Relaxed crystal structures

CaSmCrO4 (Cmc21), relaxed in r2SCAN+U:
{"group": "Cmc2_1", "cell": {"a": 5.314, "b": 11.755, "c": 5.508}, "sites": [["Ca", "4a", 0, 0.1044, 0], ["Sm", "4a", 0, 0.3881, 0.0344], ["Cr", "4a", 0, 0.2494, 0.518], ["O", "4a", 0, 0.0825, 0.5742], ["O", "4a", 0, 0.4236, 0.455], ["O", "8b", 0.2492, 0.2309, 0.2663]]}

CaFeCrO4 (Pnma), relaxed in r2SCAN+U:
{"group": "Pnma", "cell": {"a": 9.157, "b": 3.008, "c": 10.633}, "sites": [["Ca", "4c", 0.7562, 0.25, 0.6558], ["Cr", "4c", 0.4196, 0.25, 0.1026], ["Fe", "4c", 0.433, 0.25, 0.6127], ["O", "4c", 0.2096, 0.25, 0.1637], ["O", "4c", 0.1167, 0.25, 0.4773], ["O", "4c", 0.5242, 0.25, 0.7865], ["O", "4c", 0.4174, 0.25, 0.4255]]}

NiFeCrO4 (Imma), relaxed in r2SCAN+U:
{"group": "Imma", "cell": {"a": 5.85, "b": 5.9, "c": 8.319}, "sites": [["Fe", "4e", 0, 0.25, 0.1316], ["Cr", "4b", 0, 0, 0.5], ["Ni", "4d", 0.25, 0.25, 0.75], ["O", "8h", 0, -0.0093, 0.2623], ["O", "8i", 0.2699, 0.25, -0.0016]]}

CsFeCrO4 (Pna21), relaxed in r2SCAN+U:
{"group": "Pna2_1", "cell": {"a": 9.262, "b": 9.768, "c": 5.668}, "sites": [["Cs", "4a", -0.0002, 0.2838, 0.75], ["Fe", "4a", 0.1885, 0.0817, 0.2344], ["Cr", "4a", 0.3019, 0.4172, 0.2334], ["O", "4a", -0.0103, 0.0788, 0.2419], ["O", "4a", 0.2475, 0.2558, 0.1359], ["O", "4a", 0.2631, 0.0408, 0.5351], ["O", "4a", 0.2638, -0.0466, 0.0172]]}

LiCrTcO4 (Cmc21), relaxed in r2SCAN+U:
{"group": "Cmc2_1", "cell": {"a": 5.878, "b": 10.181, "c": 9.574}, "sites": [["Li", "4a", 0, 0.3384, 0.897], ["Li", "4a", 0, 0.0054, 0.4928], ["Tc", "4a", 0, 0.1706, 0.2112], ["Tc", "4a", 0, 0.3354, 0.4854], ["Cr", "8b", 0.2464, 0.4114, 0.2123], ["O", "4a", 0, -0.0029, 0.3083], ["O", "4a", 0, 0.3361, 0.0998], ["O", "4a", 0, 0.4788, 0.3372], ["O", "8b", 0.2246, 0.2581, 0.3428], ["O", "4a", 0, 0.1658, 0.5976], ["O", "8b", 0.2533, 0.4193, 0.5979]]}

LiCrTcO4 (Cmc21), relaxed in r2SCAN+U:
{"group": "Cmc2_1", "cell": {"a": 5.685, "b": 10.302, "c": 9.628}, "sites": [["Li", "4a", 0, 0.3266, 0.897], ["Li", "4a", 0, -0.0034, 0.5016], ["Cr", "4a", 0, 0.1664, 0.2201], ["Cr", "4a", 0, 0.3303, 0.4945], ["Tc", "8b", 0.2227, 0.4155, 0.2192], ["O", "4a", 0, -0.0015, 0.3167], ["O", "4a", 0, 0.3209, 0.0967], ["O", "4a", 0, 0.4875, 0.3624], ["O", "8b", 0.2205, 0.2616, 0.3458], ["O", "4a", 0, 0.1592, 0.6059], ["O", "8b", 0.2489, 0.4182, 0.6075]]}

LiCrTcO4 (Pc), relaxed in r2SCAN+U:
{"group": "Pc", "cell": {"a": 5.96, "b": 4.989, "c": 9.682, "beta": 90.07}, "sites": [["Li", "2a", 0.125, 0.6825, 0.455], ["Li", "2a", 0.6342, 0.6842, 0.4576], ["Tc", "2a", 0.1247, 0.7346, 0.1349], ["Tc", "2a", 0.3863, 0.7728, 0.8546], ["Cr", "2a", 0.6365, 0.7326, 0.1335], ["Cr", "2a", 0.8744, 0.7718, 0.8561], ["O", "2a", 0.1285, 0.45, 0.2816], ["O", "2a", 0.6316, 0.4574, 0.2809], ["O", "2a", 0.381, 0.0645, 0.7148], ["O", "2a", 0.8798, 0.0594, 0.7178], ["O", "2a", 0.1275, 0.9519, 0.9559], ["O", "2a", 0.6334, 0.9512, 0.961], ["O", "2a", 0.3823, 0.5373, 0.03], ["O", "2a", 0.8782, 0.5378, 0.0271]]}

LiCrTcO4 (P21), relaxed in r2SCAN+U:
{"group": "P2_1", "cell": {"a": 5.8, "b": 5.008, "c": 9.809, "beta": 89.72}, "sites": [["Li", "2a", 0.1233, 0.9369, 0.1885], ["Li", "2a", 0.6307, 0.933, 0.1912], ["Tc", "2a", 0.3912, 0.015, 0.6198], ["Tc", "2a", 0.8594, 0.0211, 0.6151], ["Cr", "2a", 0.1232, 0.9701, 0.8904], ["Cr", "2a", 0.6255, 0.9729, 0.896], ["O", "2a", 0.1241, 0.6895, 0.0295], ["O", "2a", 0.6295, 0.6897, 0.0318], ["O", "2a", 0.3718, 0.2987, 0.4774], ["O", "2a", 0.8697, 0.3224, 0.4682], ["O", "2a", 0.1245, 0.2073, 0.7172], ["O", "2a", 0.6261, 0.2298, 0.7283], ["O", "2a", 0.3798, 0.7942, 0.7863], ["O", "2a", 0.8694, 0.7984, 0.7823]]}

LiCrTcO4 (P4122), relaxed in r2SCAN+U:
{"group": "P4_122", "cell": {"a": 5.969, "c": 8.342}, "sites": [["Li", "4c", 0.2414, 0.2414, 0.375], ["Cr", "4a", 0, 0.2478, 0], ["Tc", "4b", 0.5, 0.2537, 0], ["O", "8d", -0.0292, 0.7498, 0.2618], ["O", "8d", 0.5196, 0.2441, 0.2431]]}

LiCrTcO4 (Cmc21), relaxed in HSE06:
{"group": "Cmc2_1", "cell": {"a": 5.664, "b": 10.162, "c": 9.647}, "sites": [["Li", "4a", 0, 0.3267, 0.897], ["Li", "4a", 0, -0.0039, 0.5014], ["Cr", "4a", 0, 0.1702, 0.2214], ["Cr", "4a", 0, 0.3307, 0.4946], ["Tc", "8b", 0.2233, 0.4154, 0.2191], ["O", "4a", 0, -0.0004, 0.3161], ["O", "4a", 0, 0.3236, 0.0952], ["O", "4a", 0, 0.4868, 0.361], ["O", "8b", 0.2208, 0.2622, 0.3481], ["O", "4a", 0, 0.1607, 0.607], ["O", "8b", 0.2491, 0.4173, 0.6103]]}

LiCrTcO4 (Imm2), relaxed in r2SCAN+U:
{"group": "Imm2", "cell": {"a": 5.693, "b": 6.003, "c": 8.535}, "sites": [["Li", "2a", 0, 0, 0.122], ["Li", "2b", 0, 0.5, 0.8744], ["Cr", "4d", 0, 0.2542, 0.4863], ["Tc", "4c", 0.2261, 0, 0.7412], ["O", "4d", 0, 0.2779, 0.2535], ["O", "4d", 0, 0.255, 0.724], ["O", "4c", 0.2662, 0, 0.9752], ["O", "4c", 0.2246, 0, 0.506]]}

LiCrTcO4 (Pmma), relaxed in r2SCAN+U:
{"group": "Pmma", "cell": {"a": 5.994, "b": 5.71, "c": 8.561}, "sites": [["Li", "2e", 0.25, 0, 0.1226], ["Li", "2f", 0.25, 0.5, 0.3764], ["Cr", "2c", 0, 0, 0.5], ["Cr", "2b", 0, 0.5, 0], ["Tc", "4k", 0.25, 0.2293, 0.7549], ["O", "4i", -0.0035, 0, 0.7346], ["O", "4j", 0.0271, 0.5, 0.7661], ["O", "4k", 0.25, 0.2691, 0.9888], ["O", "4k", 0.25, 0.227, 0.5206]]}

LiCrTcO4 (C2221), relaxed in r2SCAN+U:
{"group": "C222_1", "cell": {"a": 8.581, "b": 8.262, "c": 8.236}, "sites": [["Li", "4a", 0.2395, 0, 0], ["Li", "4b", 0, 0.2278, 0.25], ["Cr", "8c", 0.8775, 0.1354, 0.8744], ["Tc", "8c", 0.1239, 0.3898, 0.8882], ["O", "8c", 0.6072, 0.3538, 0.1341], ["O", "8c", 0.6435, 0.3946, 0.6139], ["O", "8c", 0.1412, 0.3673, 0.1298], ["O", "8c", 0.1119, 0.3764, 0.6386]]}
